Relaxed surfaces of Ag4PAsSe6 (Cm)

Miller indices refer to the conventional cell with roughly a = 7.2 Å, b = 11.6 Å, c = 7.2 Å, beta = 100.5°. A slab's termination, or an adsorbate's site, needn't be the most stable one. Unless it was free, the lattice is the bulk crystal's, which may come from another functional.

A (010) slab (8 Ag, 2 As, 2 P and 12 Se atoms), relaxed in r2SCAN:
24
Lattice="7.2281 0 0 1.2009 7.1083 0 0 0 23.9316" pbc="T T F"
Se 1.526 4.823 7.015
Se 5.162 1.955 7.323
Ag 3.846 4.148 7.846
Ag 7.588 2.686 7.944
Se 1.992 0.85 9.018
Se 5.803 5.839 8.951
As 1.097 6.086 8.957
P 4.217 0.993 9.082
Ag 4.323 4.473 10.826
Se 1.699 4.631 10.784
Ag 0.52 2.271 10.863
Se 5.073 1.848 10.953
Se 5.673 5.402 12.979
Ag 3.723 0.919 13.106
Se 1.099 1.077 13.148
Ag 1.121 5.825 13.068
P 4.818 4.547 14.85
Se 2.593 4.405 14.914
Se 5.203 2.285 14.981
As 0.497 2.532 14.975
Ag 8.189 6.241 15.988
Ag 3.246 0.594 16.086
Se 5.762 5.51 16.608
Se 0.926 1.269 16.916

A (11-1) slab (12 Ag, 3 As, 3 P and 18 Se atoms), relaxed in r2SCAN with the first 16 atoms held:
36
Lattice="6.8392 0 0 3.1648 8.7658 0 0 0 29.6813" pbc="T T F"
Se 3.211 4.467 11.704
Ag 6.475 6.827 12.181
Ag 1.17 2.904 12.519
Se 4.563 0.271 13.145
Se 6.602 4.813 13.842
Ag 3.339 7.96 13.763
As 4.353 4.133 14.207
Se 1.471 1.387 14.704
P 3.568 0.758 15.068
Se 3.441 5.954 15.436
Se 4.714 2.478 16.11
Ag 7.696 5.487 16.125
Se 7.011 8.034 16.685
Ag 7.11 1.628 17.162
Ag 4.97 6.471 17.5
Se 1.523 3.838 18.126
Se 3.915 5.591 8.199
Ag 3.122 3.237 8.444
Se 2.759 0.826 8.798
As 0.443 0.528 9.192
Ag 6.139 4.65 9.378
Se 7.676 6.726 9.724
P 2.86 5.99 10.122
Se 6.461 2.34 10.495
Ag 3.802 1.86 11.033
Se 3.995 7.717 11.108
Se 3.422 8.315 18.659
Ag 4.039 2.876 18.846
As 8.036 7.654 19.191
Se 5.343 5.058 19.787
P 7.468 4.511 20.079
Se 3.842 0.673 20.428
Ag 1.267 1.04 20.386
Se 8.655 6.168 21.003
Ag 5.654 2.043 21.324
Se 7.824 3.15 21.832

A (13-1) slab (16 Ag, 4 As, 4 P and 24 Se atoms), relaxed in r2SCAN with the first 23 atoms held:
48
Lattice="9.3196 0 0 2.3521 10.1078 0 0 0 29.1769" pbc="T T F"
Ag 5.481 8.045 12.467
As 7.718 4.971 12.666
Ag 0.807 1.69 13.012
P 4.277 4.192 13.214
Ag 10.973 7.151 13.39
Ag 6.298 0.518 13.54
Se 6.284 3.249 13.877
Se 4.157 6.273 13.974
Se 2.97 2.727 14.243
Se 11.154 9.779 14.168
Se 9.121 5.65 14.462
Se 6.799 9.108 14.589
Ag 10.126 3.534 15.637
As 3.043 0.461 15.836
Ag 7.804 7.287 16.182
P 11.274 9.789 16.384
Ag 6.298 2.64 16.56
Ag 3.976 6.115 16.71
Se 3.961 8.846 17.047
Se 8.802 1.763 17.145
Se 6.479 5.268 17.338
Se 9.967 8.325 17.413
Se 4.447 1.139 17.632
Se 8.799 8.805 7.87
Ag 6.354 8.419 8.043
Se 4.022 7.615 8.138
As 2.984 9.369 9.366
P 8.874 8.774 10.039
Ag 5.327 6.411 10.062
Se 10.878 7.806 10.669
Ag 4.139 1.315 10.809
Se 6.626 0.711 10.872
Se 4.132 4.161 10.986
Ag 1.64 5.125 11.107
Se 7.623 7.208 11.095
Se 4.361 10.054 11.211
Se 9.017 3.473 11.391
Se 2.009 4.768 17.711
Ag 7.528 8.88 18.549
Ag 3.717 3.306 18.839
As 9.936 6.165 19.097
Ag 3.972 7.641 19.434
P 6.738 5.246 19.577
Se 8.695 4.372 20.191
Se 6.463 7.326 20.34
Se 5.543 3.709 20.682
Se 1.897 7.009 20.919
Ag 3.588 5.21 20.993

A (111) slab (12 Ag, 3 As, 3 P and 18 Se atoms), relaxed in r2SCAN with the first 12 atoms held:
36
Lattice="6.8392 0 0 2.4051 10.0953 0 0 0 26.6706" pbc="T T F"
Ag 5.618 9.144 11.525
As 3.593 3.748 12.146
Se 2.451 6.272 12.071
Se 3.169 9.928 12.488
Se 5.842 4.219 12.758
P 2.174 8.11 13.28
Ag 6.936 2.074 13.792
Se 6.916 8.57 13.842
Se 2.682 2.83 14.142
Ag 5.716 6.183 14.477
Ag 4.21 0.877 14.986
Se 3.32 7.359 15.145
Se 2.775 0.745 7.48
As 6.22 8.592 7.625
Se 8.531 8.923 7.909
Se 3.584 4.229 8.33
Ag 5.989 3.913 8.978
P 2.901 2.296 9.104
Se 5.321 7.476 9.56
Ag 2.533 7.302 9.689
Ag 6.558 0.197 10.04
Se 0.958 2.639 10.138
Se 4.164 1.514 10.816
Ag 6.861 5.93 10.947
Ag 2.764 4.68 16.048
Se 6.298 1.938 16.429
As 2.964 9.538 16.538
Se 7.059 5.532 16.633
Se 5.264 9.963 17.11
Ag 6.7 7.896 17.672
P 6.198 3.789 17.754
Ag 2.255 2.065 18.257
Se 4.047 4.12 18.34
Ag 3.448 6.542 18.34
Se 2.205 8.69 18.614
Se 7.314 3.4 19.558
